Relaxed structures from a DFT study of the aqueous cleavage of the Ga-N bond of [Ga(OH)3-NH2]⁻ (a cluster model of GaN in an alkali) by H3PO4; 3 further explicit waters

They can include metastable forms and fragments. Learned potentials proposed many of the starting structures.

The reactants' complex (1 Ga, 14 H, 1 N, 10 O and 1 P atoms, charge -1, singlet), relaxed in B3LYP-D4 in a continuum of water:
27
pbc="F F F"
O -0.079 0.604 1.623
Ga -1.296 -0.536 0.844
O -2.048 -1.739 2.019
O -0.475 -1.331 -0.645
N -2.839 0.505 0.134
O 3.091 0.738 -0.487
P 1.915 1.364 -1.376
O 2.559 2.168 -2.459
O 1.184 0.118 -2.067
O 0.927 2.07 -0.464
O 2.319 -0.668 1.611
O 1.508 -2.954 0.255
O -1.549 2.568 -1.391
H 0.278 1.205 0.923
H -1.375 -2.296 2.438
H -1.103 -1.784 -1.228
H -3.45 -0.065 -0.46
H -3.42 0.889 0.886
H 2.795 0.203 0.318
H 1.43 -0.24 1.739
H 0.541 -0.403 -1.489
H -2.486 1.301 -0.436
H 2.104 -1.545 1.216
H 0.739 -2.44 -0.106
H 1.113 -3.639 0.815
H -1.763 3.481 -1.148
H -0.619 2.424 -1.066

The products' complex (1 Ga, 14 H, 1 N, 10 O and 1 P atoms, charge -1, singlet), relaxed in B3LYP-D4 in a continuum of water:
27
pbc="F F F"
O 1.449 -2.907 0.541
Ga 0.319 -1.622 -0.171
O 0.142 -1.581 -2.022
O -1.416 -1.902 0.434
N -1.084 0.932 -2.287
O 1.787 0.671 2.586
P 0.869 1.092 1.463
O 1.089 2.497 0.937
O -0.624 0.976 2.071
O 0.917 0.105 0.251
O -2.496 0.51 0.175
O 1.732 -2.013 3.17
O 0.778 2.959 -1.658
H 2.334 -2.866 0.149
H 0.999 -1.622 -2.472
H -1.434 -2.151 1.37
H -0.601 0.002 -2.338
H -1.602 1.115 -3.151
H -0.379 1.688 -2.122
H -1.738 0.899 -1.479
H 1.75 -1.04 2.996
H -2.234 -0.452 0.269
H -3.44 0.564 0.385
H -1.343 0.952 1.387
H 1.661 -2.403 2.269
H 1.642 2.813 -2.071
H 0.923 2.783 -0.682

An intermediate (1 Ga, 14 H, 1 N, 10 O and 1 P atoms, charge -1, singlet), relaxed in B3LYP-D4 in a continuum of water:
27
pbc="F F F"
O -1.429 0.505 2.869
Ga 0.202 1.418 -0.191
O -0.558 2.445 1.146
O 1.215 2.263 -1.487
N -1.235 0.403 -1.114
O 2.756 -1.691 1.408
P 1.376 -1.113 1.311
O 0.888 -0.825 2.817
O 1.431 0.296 0.615
O 0.335 -1.983 0.615
O 2.291 0.154 -2.849
O -2.225 -1.372 1.006
O 0.421 -1.82 -2.138
H -1.199 1.273 2.288
H -1.24 3.046 0.808
H 0.692 2.862 -2.041
H -0.812 -0.333 -1.706
H -1.808 1.009 -1.707
H 1.944 0.964 -2.392
H 0.021 -0.322 2.877
H 0.46 -1.937 -1.157
H 3.164 0.003 -2.457
H -1.887 -0.128 2.27
H -1.292 -1.71 0.887
H -2.79 -2.15 1.116
H 1.135 -1.178 -2.352
H -1.854 -0.08 -0.445

A reactant or product on its own (1 Ga, 5 H, 7 O and 1 P atoms, charge -1, singlet), relaxed in B3LYP-D4 in a continuum of water:
14
pbc="F F F"
O 0.973 -0.148 3.178
P 0.648 -0.332 1.747
O -0.344 -1.568 1.56
O 1.964 -0.682 0.917
O -0.014 0.863 1.018
Ga -0.495 0.651 -0.84
O -1.405 2.097 -1.478
O -1.472 -0.935 -0.781
O 1.217 0.232 -1.454
H -0.869 -1.501 0.704
H 1.852 -0.442 -0.056
H -0.839 2.881 -1.533
H -2.429 -0.786 -0.738
H 1.212 -0.331 -2.243
